Relaxed crystal structures

Nb4SiSb2 (I4/mcm), relaxed in r2SCAN+rVV10:
{"group": "I4/mcm", "cell": {"a": 10.407, "c": 4.911}, "sites": [["Nb", "16k", 0.0847, 0.2054, 0], ["Si", "4a", 0, 0, 0.25], ["Sb", "8h", 0.1412, 0.6412, 0]]}

TaNb4Sb2 (I4/mmm), relaxed in r2SCAN+rVV10:
{"group": "I4/mmm", "cell": {"a": 3.463, "c": 22.993}, "sites": [["Ta", "2a", 0, 0, 0], ["Nb", "4e", 0, 0, 0.4319], ["Nb", "4e", 0, 0, 0.1372], ["Sb", "4e", 0, 0, 0.3013]]}

PdPt4Sb2 (P4/mmm), relaxed in r2SCAN+rVV10:
{"group": "P4/mmm", "cell": {"a": 3.944, "c": 7.87}, "sites": [["Pd", "1a", 0, 0, 0], ["Pt", "4i", 0, 0.5, 0.2669], ["Sb", "1b", 0, 0, 0.5], ["Sb", "1c", 0.5, 0.5, 0]]}

PdPt4Sb2 (I4/mcm), relaxed in r2SCAN+rVV10:
{"group": "I4/mcm", "cell": {"a": 10.145, "c": 5.051}, "sites": [["Pt", "16k", 0.0683, 0.2394, 0], ["Pd", "4a", 0, 0, 0.25], ["Sb", "8h", 0.17, 0.67, 0]]}

SrRh4Sb2 (P42/mnm), relaxed in r2SCAN+rVV10:
{"group": "P4_2/mnm", "cell": {"a": 8.077, "c": 4.024}, "sites": [["Sr", "2a", 0, 0, 0], ["Rh", "8i", 0.1518, 0.577, 0], ["Sb", "4f", 0.2728, 0.2728, 0]]}

SrRh4Sb2 (I4/mcm), relaxed in r2SCAN+rVV10:
{"group": "I4/mcm", "cell": {"a": 7.776, "c": 8.861}, "sites": [["Sr", "4a", 0, 0, 0.25], ["Rh", "16l", 0.134, 0.634, 0.1543], ["Sb", "8h", 0.3379, 0.8379, 0]]}

CsTl4Sb2 (Cmmm), relaxed in r2SCAN+rVV10:
{"group": "Cmmm", "cell": {"a": 5.138, "b": 18.565, "c": 5.111}, "sites": [["Cs", "2a", 0, 0, 0], ["Tl", "4i", 0, 0.3172, 0], ["Tl", "4j", 0, 0.1828, 0.5], ["Sb", "4j", 0, 0.4222, 0.5]]}

CsTl4Sb2 (R-3m), relaxed in r2SCAN+rVV10:
{"group": "R-3m", "cell": {"a": 5.593, "c": 27.977}, "sites": [["Cs", "3a", 0, 0, 0], ["Sb", "6c", 0, 0, 0.2431], ["Tl", "6c", 0, 0, 0.4417], ["Tl", "6c", 0, 0, 0.1335]]}
